Relaxed structures: amorphous Al46Hf21Ti18Zr15 oxide

A learned potential made each cell by melting and quenching, and DFT then relaxed it at 0 K.

A cell of the glass, with its volume free (Al16Hf8O62Ti6Zr5), relaxed in r2SCAN+rVV10:
97
Lattice="10.3942 0 0 0 10.3942 0 0 0 10.3942" pbc="T T T"
O 8.564 8.777 0.043
O 5.968 2.557 0.067
O 5.796 7.735 0.115
O 5.532 0.191 0.319
O 7.83 5.119 0.297
Ti 9.569 1.836 0.436
O 2.122 4.394 0.378
Al 4.644 6.621 0.785
O 5.177 4.992 1.111
Zr 1.735 0.187 1.278
O 3.308 9.09 1.376
Ti 5.109 1.612 1.477
O 1.871 6.814 1.496
O 0.748 1.957 1.611
O 8.758 2.89 1.642
O 3.312 1.861 1.68
Al 8.904 8.447 1.743
Hf 2.042 3.474 2.083
O 9.482 6.806 2.086
Hf 8.783 4.796 2.155
O 10.222 9.519 2.207
O 4.598 6.978 2.526
Al 0.717 6.563 2.734
O 7.486 8.584 2.744
O 6 2.491 2.771
O 0.517 4.774 2.803
Al 5.151 5.236 2.859
O 7.027 5.225 3.017
O 3.465 4.488 3.055
O 4.828 0.143 3.22
Hf 3.951 8.757 3.282
O 2.019 10.223 3.41
O 1.146 7.798 3.921
Al 0.297 9.584 3.906
O 1.897 2.599 4.18
O 8.925 4.037 4.302
Zr 6.043 1.538 4.526
Ti 7.413 8.426 4.497
O 5.267 5.04 4.592
O 7.468 0.134 4.672
O 10.225 0.808 4.721
Ti 7.286 4.894 4.912
O 5.544 7.908 4.904
Hf 3.022 0.827 4.967
Hf 3.155 4.179 5.039
O 8.172 6.72 5.009
O 4.248 2.497 5.119
Zr 0.007 2.855 5.059
O 9.421 8.882 5.079
O 3.16 6.3 5.231
O 3.171 8.999 5.258
Al 2.066 7.635 5.413
O 6.849 3.117 5.598
O 4.94 0.31 5.791
Al 4.96 6.27 5.849
O 1.242 4.33 5.899
Zr 8.78 0.221 6.253
O 6.557 5.487 6.531
O 0.792 7.256 6.547
O 7.354 8.791 6.504
O 2.162 1.001 6.657
O 9.59 2.174 6.793
Hf 9.026 7.459 6.767
Hf 5.25 9.045 6.792
O 4.12 4.599 6.86
Al 0.867 5.58 7.047
Hf 5.87 3.585 7.381
O 9.549 5.481 7.381
O 4.564 7.152 7.357
O 7.344 1.311 7.542
O 9.545 9.349 7.742
O 3.734 9.637 8.014
O 4.92 1.859 8.219
Ti 3.091 1.272 8.269
Al 8.639 2.375 8.308
Al 3.888 5.763 8.337
O 2.029 5.417 8.368
O 7.647 3.859 8.493
O 2.21 2.737 8.629
O 8.021 7.005 8.576
O 6.203 9.479 8.673
O 5.299 4.858 8.968
Al 8.7 5.367 9.06
Al 6.381 0.997 9.213
O 10.044 2.923 9.39
Al 1.177 3.934 9.378
Al 9.993 9.252 9.432
Al 7.153 8.201 9.533
O 0.844 8.054 9.625
O 8.146 1.259 9.789
O 3.503 6.871 9.826
O 2.82 0.393 9.932
O 10.37 5.387 9.859
Zr 4.243 9.195 9.885
Ti 1.528 6.513 10.185
O 0.199 0.257 10.257
Al 6.281 4.283 10.328

A cell of the glass, with its volume free (Al16Hf7O62Ti7Zr5), relaxed in r2SCAN+rVV10:
97
Lattice="10.3609 0 0 0 10.3609 0 0 0 10.3609" pbc="T T T"
Al 6.733 4.616 0.063
Zr 3.997 9.953 0.154
O 2.149 3.739 0.634
O 5.325 5.742 0.579
Hf 8.869 9.803 0.636
Hf 1.444 1.839 0.737
O 4.657 8.096 0.656
Al 3.679 6.612 0.802
O 7.771 5.94 0.922
Zr 4.299 3.747 1.02
O 3.668 1.778 1.108
Al 9.491 6.121 1.112
Ti 7.922 2.344 1.221
O 9.887 1.534 1.321
O 6.34 3.376 1.416
O 7.198 8.777 1.355
O 2.118 7.235 1.458
O 2.23 10.053 1.521
O 9.744 7.797 1.587
Al 1.078 8.651 1.577
O 7.355 0.908 2.13
O 3.47 5.307 2.125
O 4.844 10.096 2.215
O 0.088 5.318 2.383
Al 6.488 9.789 2.596
O 8.783 3.211 2.739
O 9.379 9.953 2.696
O 1.514 1.802 2.868
Hf 3.341 0.81 2.976
Hf 1.884 6.077 3.183
Zr 9.913 1.513 3.461
O 0.925 8.275 3.457
O 8.388 6.403 3.737
Zr 9.276 8.232 3.758
Ti 9.445 4.559 3.871
O 6.865 8.979 4.148
O 4.314 1.905 4.305
O 5.461 5.877 4.378
O 2.835 7.303 4.472
O 0.153 3.212 4.627
O 2.934 10.029 4.581
O 2.857 4.735 4.718
Al 7.123 5.887 4.844
O 0.525 5.57 4.884
O 10.318 0.01 5.078
O 7.981 4.388 5.106
O 8.369 1.766 5.204
Ti 3.991 6.12 5.325
Hf 1.598 8.836 5.502
Al 1.475 3.982 5.587
O 10.075 7.833 5.654
Ti 6.154 8.68 5.863
Zr 3.74 1.036 5.954
O 4.566 7.872 6.137
O 2.145 2.4 6.185
Ti 9.04 0.547 6.324
O 7.04 6.916 6.335
Al 7.658 3.232 6.451
Al 0.494 6.347 6.527
O 5.483 10.262 6.533
O 7.901 9.404 6.656
O 6.199 4.199 6.994
O 1.992 7.354 6.971
O 2.116 10.34 7.076
O 1.158 4.787 7.203
O 4.213 5.547 7.229
O 4.744 2.046 7.415
O 10.106 1.372 7.587
O 7.518 1.706 7.563
O 8.932 3.745 7.604
Al 6.062 5.971 7.574
O 9.459 6.399 7.638
Ti 8.886 8.167 7.708
O 10.344 9.123 7.839
Al 5.994 0.912 7.947
Ti 1.592 1.897 7.927
Al 4.58 3.736 7.895
Al 3.548 7.241 8.151
O 2.837 3.296 8.447
O 5.371 7.366 8.543
Al 8.856 5.083 8.732
Al 8.951 2.315 8.776
Al 1.446 9.556 8.78
O 7.195 5.72 8.939
O 2.965 8.71 9.094
Hf 1.572 4.676 9.27
O 5.498 0.167 9.426
O 2.158 0.796 9.42
O 0.451 2.753 9.361
O 8.171 8.399 9.385
O 5.232 3.766 9.543
O 2.973 6.094 9.532
O 10.152 5.499 9.933
O 8.286 1.069 9.953
O 8.207 3.582 9.997
Hf 6.497 7.392 10.346
O 0.404 9.409 10.339

A cell of the glass, with its volume free (Al16Hf7O62Ti6Zr6), relaxed in r2SCAN+rVV10:
97
Lattice="10.5542 0 0 0 10.5542 0 0 0 10.5542" pbc="T T T"
O 0.983 1.144 0.032
Zr 2.442 10.082 0.107
O 3.974 1.053 0.196
Hf 3.784 6.848 0.364
Zr 1.318 4.871 0.476
O 10.334 6.099 0.579
O 5.38 8.42 0.659
O 5.981 2.739 0.802
O 10.254 3.356 0.791
Zr 8.152 3.602 0.922
O 5.304 5.552 1.051
O 2.889 8.493 1.111
O 10.043 9.083 1.123
Hf 8.997 7.238 1.496
Al 5.024 1.337 1.629
Ti 0.728 1.85 1.728
O 7.902 5.487 1.693
O 2.512 5.873 1.787
O 6.529 0.268 1.911
O 1.941 3.167 2.223
O 1.668 0.329 2.3
Al 6.31 6.088 2.426
O 9.752 1.157 2.463
O 7.162 7.736 2.582
O 7.692 2.856 2.716
Hf 5.417 8.968 2.656
O 4.188 10.544 2.699
Ti 7.853 0.915 3.015
O 4.755 2.548 3.006
O 4.667 7.074 2.956
Zr 10.51 9.664 3.061
Al 3.212 6.129 3.328
O 9.639 7.745 3.331
Al 3.132 2.995 3.555
O 6.244 4.915 3.742
O 8.561 9.943 3.661
Al 6.263 3.096 3.836
Al 2.823 10.495 3.819
O 1.655 9.136 4.027
O 3.369 4.577 4.274
Al 7.963 8.342 4.252
O 6.873 1.374 4.474
O 6.273 9.161 4.515
O 2.641 1.594 4.566
O 2.488 6.784 4.772
O 7.431 6.864 5.125
O 0.2 0.49 5.269
O 3.713 9.537 5.251
Al 2.346 8.396 5.542
O 6.336 3.381 5.634
Ti 6.74 5.24 5.577
O 8.826 4.908 5.734
O 0.76 3.308 5.826
Al 3.283 5.556 5.816
O 8.952 8.643 5.793
Al 5.355 9.645 5.936
Ti 1.368 1.68 6.09
O 5.004 5.926 6.18
Al 6.806 1.712 6.267
Al 10.231 4.379 6.645
O 5.374 0.687 6.702
Zr 8.858 6.849 6.727
O 1.108 8.929 6.698
O 8.098 0.556 6.877
Hf 9.881 10.081 6.928
O 0.208 6.038 7.099
O 3.033 7.375 7.081
O 2.801 4.664 7.198
O 5.778 8.535 7.295
O 7.298 5.671 7.532
Al 4.742 7.119 7.464
O 0.376 1.247 7.645
O 2.854 1.859 7.658
O 7.075 2.489 7.884
O 9.463 3.756 8.134
Hf 1.242 7.519 8.211
O 9.667 8.103 8.239
Al 7.709 4.077 8.271
Ti 2.977 3.562 8.527
Hf 4.511 0.934 8.596
Al 7.77 1.006 8.695
O 4.778 3.01 8.866
O 9.268 0.014 9.037
O 3.618 9.768 8.999
O 6.362 0.072 9.245
O 4.98 6.919 9.176
Hf 10.345 2.187 9.317
O 1.276 3.612 9.319
Zr 6.291 8.602 9.506
O 0.985 9.079 9.527
O 2.092 6.514 9.744
O 7.109 4.487 9.87
Al 9.739 9.079 9.871
O 8.437 2.1 10.026
O 3.448 4.514 10.255
O 8.107 8.179 10.297
Ti 5.316 4.064 10.382

A cell of the glass, with its volume free (Al16Hf8O62Ti6Zr5), relaxed in r2SCAN+rVV10:
97
Lattice="10.5797 0 0 0 10.5797 0 0 0 10.5797" pbc="T T T"
Al 10.06 9.861 0.095
O 8.592 0.24 0.21
Hf 8.307 2.264 0.227
O 3.681 7.193 0.382
O 1.08 2.601 0.479
Hf 7.27 9.126 0.595
Ti 4.753 3.526 0.784
O 5.756 0.012 0.907
O 6.577 3.218 0.851
O 9.097 4.083 1.138
O 6.438 7.429 1.209
Zr 7.351 5.287 1.382
O 2.654 0.451 1.512
O 5.154 5.18 1.458
O 1.65 5.262 1.499
Al 4.821 6.929 1.673
O 0.105 9.705 1.714
O 9.513 1.775 2.042
Hf 0.19 3.471 2.017
O 4.011 2.625 2.177
O 8.775 6.593 2.253
O 8.076 9.579 2.497
Hf 4.265 0.31 2.682
Al 9.504 0.155 2.779
Al 1.231 9.262 3.047
Al 2.06 5.94 3.06
O 3.713 6.855 3.096
O 5.247 8.975 3.112
O 1.05 7.468 3.208
O 6.192 0.798 3.412
O 1.234 2.537 3.536
O 7.675 3.462 3.521
O 0.359 5.069 3.565
Ti 9.808 6.78 3.608
O 2.872 9.482 3.589
Al 2.988 2.866 3.665
O 6.239 5.761 3.711
Al 6.749 9.71 3.652
O 3.082 4.62 3.956
O 0.287 10.423 4.054
Al 7.329 1.878 4.15
O 3.77 1.421 4.342
Al 4.558 5.632 4.329
O 8.647 0.715 4.398
Al 4.057 8.398 4.374
O 9.544 8.173 4.703
O 8.936 5.619 5.024
Hf 7.154 4.554 5.084
Ti 0.46 1.495 5.178
Ti 10.417 4.587 5.286
O 7.056 9.294 5.314
O 4.211 6.992 5.481
O 6.744 2.426 5.699
O 9.943 2.921 5.656
O 4.54 9.544 5.697
Hf 9.025 9.725 5.704
O 5.211 4.7 5.764
O 1.929 1.819 5.955
O 0.9 5.631 6.22
Hf 3.7 0.717 6.338
O 10.383 0.344 6.664
O 4.19 2.53 7.212
O 7.593 4.3 7.213
Zr 6.029 8.999 7.196
Zr 4.717 6.038 7.287
O 6.643 6.861 7.506
O 8.175 9.224 7.492
O 2.477 10.296 7.479
O 5.412 0.387 7.627
Zr 6.238 2.743 7.62
O 0.169 8.434 7.709
O 2.867 5.26 7.805
Al 0.829 10.085 7.819
Hf 0.813 6.385 8.038
O 4.36 7.915 8.089
O 9.313 6.412 8.17
Al 7.706 5.645 8.337
Al 9.135 8.143 8.439
Ti 3.384 3.628 8.528
O 5.268 4.372 8.492
O 1.848 2.541 8.677
O 6.819 1.719 9.307
O 9.446 2.77 9.313
O 1.921 7.335 9.422
O 6.339 9.321 9.356
Al 0.481 3.306 9.514
O 0.825 5.032 9.518
Al 3.454 8.264 9.55
O 0.685 10.466 9.561
Ti 5.426 0.387 9.672
O 3.673 9.993 9.82
O 4.207 2.012 9.973
O 7.454 5.533 10.045
O 9.073 8.466 10.157
Zr 2.373 1.017 10.257
O 3.38 4.407 10.283
Al 2.305 5.839 10.546

A cell of the glass, with its volume free (Al16Hf7O62Ti7Zr5), relaxed in r2SCAN+rVV10:
97
Lattice="10.3404 0 0 0 10.3404 0 0 0 10.3404" pbc="T T T"
Al 5.258 4.466 0.11
Ti 5.939 8.386 0.076
O 6.422 6.686 0.174
Al 4.909 1.175 0.331
O 4.454 2.853 0.252
Hf 0.261 7.943 0.534
O 7.022 4.322 0.638
O 4.216 8.41 0.658
Al 2.641 2.428 0.923
Al 2.825 9.467 0.854
O 3.332 0.781 1.078
O 8.52 2.024 1.229
Ti 3.059 5.665 1.387
O 7.218 8.881 1.36
O 2.349 4.076 1.499
O 5.938 0.698 1.637
O 0.907 2.066 1.639
O 1.235 6.536 1.586
O 8.839 6.523 1.671
O 9.795 9.42 1.717
O 4.8 4.963 1.932
Zr 8.008 0.374 2.136
Ti 7.684 3.549 2.197
O 9.514 4.006 2.353
Al 7.751 7.614 2.483
O 2.09 9.055 2.461
Hf 0.004 5.824 3.087
O 3.369 6.544 3.128
Al 5.388 0.799 3.32
O 7.025 2.098 3.264
O 6.328 7.166 3.385
Hf 0.353 2.571 3.484
O 4.641 9.422 3.513
O 7.01 4.582 3.602
Hf 0.338 9.566 3.609
O 9.32 0.884 3.676
Ti 3.275 8.298 3.754
O 8.434 8.561 3.821
Zr 5.156 5.548 3.911
O 1.228 4.464 4.003
O 0.522 7.546 4.04
O 1.467 0.93 4.053
O 4.2 1.689 4.181
O 6.724 0.058 4.325
O 8.957 6.047 4.602
O 9.123 3.196 4.779
Hf 6.332 8.516 4.929
O 4.525 7.338 5.124
Hf 7.801 1.563 5.24
O 3.957 4.424 5.32
Al 7.928 4.707 5.253
Al 9.324 7.7 5.314
Zr 2.936 0.888 5.441
O 2.617 9.139 5.354
Al 2.191 4.486 5.516
O 10.22 9.35 5.604
O 1.525 2.839 5.892
O 6.537 2.96 5.91
O 6.398 5.504 5.896
O 7.713 8.086 6.292
O 9.451 1.483 6.514
Al 10.076 3.1 6.472
O 5.064 9.383 6.547
Al 3.947 8.012 6.665
Ti 4.983 3.507 6.777
O 8.999 4.486 6.752
O 1.595 5.561 6.762
O 4.003 1.958 6.972
O 7.221 0.604 7.104
O 9.939 7.306 7.052
O 1.826 0.613 7.327
Hf 0.939 9.135 7.294
Al 6.204 5.843 7.622
O 2.495 7.876 7.627
O 4.678 6.751 7.73
Al 8.791 0.669 7.901
O 3.185 4.068 7.882
Al 5.988 10.016 7.898
Ti 2.204 2.51 7.953
O 0.481 3.413 8.106
Zr 10.087 5.55 8.114
Al 8.386 7.944 8.055
O 9.49 9.462 8.238
Ti 2.837 5.98 8.325
O 7.756 6.164 8.339
O 5.698 4.28 8.363
O 6.868 8.714 8.748
O 9.062 1.631 9.248
O 5.193 0.159 9.335
O 1.381 6.205 9.32
O 9.25 7.295 9.611
O 1.836 2.25 9.699
O 9.404 4.692 9.914
O 3.842 5.564 10.014
O 1.574 9.095 10.012
Zr 10.114 2.814 10.274
Al 8.066 5.878 10.287

A cell of the glass, with its volume free (Al16Hf7O62Ti6Zr6), relaxed in r2SCAN+rVV10:
97
Lattice="10.3904 0 0 0 10.3904 0 0 0 10.3904" pbc="T T T"
Zr 6.517 2.517 0.01
O 10.172 6.339 0.046
O 1.081 0.866 0.24
O 3.624 7.906 0.297
O 1.277 8.511 0.345
Hf 7.818 10.019 0.302
O 2.134 3.108 0.593
O 2.41 5.813 0.742
O 8.935 1.331 0.804
O 3.394 0.031 1.05
O 9.989 3.808 1.148
Al 5.1 8.356 1.184
O 6.377 0.847 1.282
O 8.153 5.835 1.543
Al 2.216 7.505 1.491
Al 2.812 4.332 1.807
O 5.942 6.959 1.84
O 7.151 3.307 1.863
Ti 6.265 5.019 1.909
Hf 2.154 1.276 1.955
O 4.532 4.716 2.072
O 7.714 9.086 2.098
Zr 10.092 5.589 2.263
O 0.743 7.38 2.542
Zr 9.01 2.474 2.629
O 5.118 9.211 2.752
O 3.093 2.796 2.883
Ti 6.466 0.232 2.996
O 0.425 1.576 3.074
O 1.749 5.039 3.121
O 3.104 7.681 3.138
Hf 7.161 7.548 3.398
O 2.327 0.017 3.632
O 8.012 1.108 3.738
O 9.316 4.203 3.708
O 9.101 6.819 3.727
O 6.823 5.405 3.778
Al 3.68 9.283 3.821
O 5.266 1.112 3.922
Al 2.411 6.358 4.126
Al 0.031 7.967 4.059
O 10 9.596 4.344
Al 0.829 0.579 4.611
O 7.065 9.329 4.649
Hf 3.302 3.271 4.771
O 5.525 7.247 4.756
O 5.341 3.556 4.914
Al 5.396 5.42 4.94
O 3.559 5.348 5.044
Al 8.484 0.065 5.244
O 1.232 7.2 5.217
Al 5.647 1.908 5.435
Zr 8.389 5.199 5.391
O 1.575 2.762 5.482
O 4.186 9.469 5.548
O 9.871 1.263 5.713
Al 5.775 8.681 5.727
O 8.16 7.07 5.894
O 4.019 1.762 6.144
O 1.581 0.069 6.245
O 7.04 1.181 6.231
O 0.028 5.065 6.29
O 6.381 5.274 6.399
O 8.498 3.467 6.587
Al 3.272 0.252 6.824
Hf 0.138 3.066 6.777
Al 0.775 6.546 6.836
O 8.899 9.567 6.818
Al 0.015 0.045 7.232
O 6.437 8.602 7.349
Al 8.213 7.965 7.449
Ti 7.715 2.089 7.723
O 9.896 7.286 7.752
O 9.783 1.532 8.169
O 6.258 3.099 8.159
O 1.895 6.717 8.229
O 3.863 9.538 8.213
Zr 5.849 5.167 8.273
O 2.731 1.289 8.463
O 0.809 9.496 8.529
O 1.08 3.456 8.567
O 7.559 6.352 8.557
O 4.748 6.897 8.626
Al 5.279 8.599 8.657
O 3.745 4.606 8.772
O 7.235 0.951 9.166
Ti 3.034 2.874 9.313
O 8.506 3.375 9.407
Ti 3.142 6.265 9.411
Ti 0.032 7.979 9.426
O 8.743 8.687 9.501
Hf 2.46 9.931 9.751
Hf 10.366 2.452 10.025
Zr 8.485 5.329 10.014
O 4.548 2.482 10.184
O 6.021 8.982 10.198
O 6.365 4.742 10.299
